Relaxed crystal structures

KSrNb2O6 (Fm-3m), relaxed in r2SCAN:
{"group": "Fm-3m", "cell": {"a": 8.029}, "sites": [["K", "4a", 0, 0, 0], ["Sr", "4b", 0.5, 0.5, 0.5], ["Nb", "8c", 0.25, 0.25, 0.25], ["O", "24d", 0, 0.25, 0.25]]}

YNb2O6 (C2/m), relaxed in r2SCAN:
{"group": "C2/m", "cell": {"a": 10.153, "b": 3.832, "c": 7.079, "beta": 117.36}, "sites": [["Y", "2a", 0, 0, 0], ["Nb", "4i", 0.1795, 0, 0.6255], ["O", "4i", 0.022, 0, 0.6945], ["O", "4i", 0.2826, 0, 0.4106], ["O", "4i", 0.3519, 0, 0.8945]]}

CaNb2O6 (C2/m), relaxed in r2SCAN:
{"group": "C2/m", "cell": {"a": 9.989, "b": 3.816, "c": 7.229, "beta": 115.85}, "sites": [["Ca", "2a", 0, 0, 0], ["Nb", "4i", 0.18, 0, 0.6305], ["O", "4i", 0.0182, 0, 0.6888], ["O", "4i", 0.2994, 0, 0.432], ["O", "4i", 0.3377, 0, 0.8804]]}
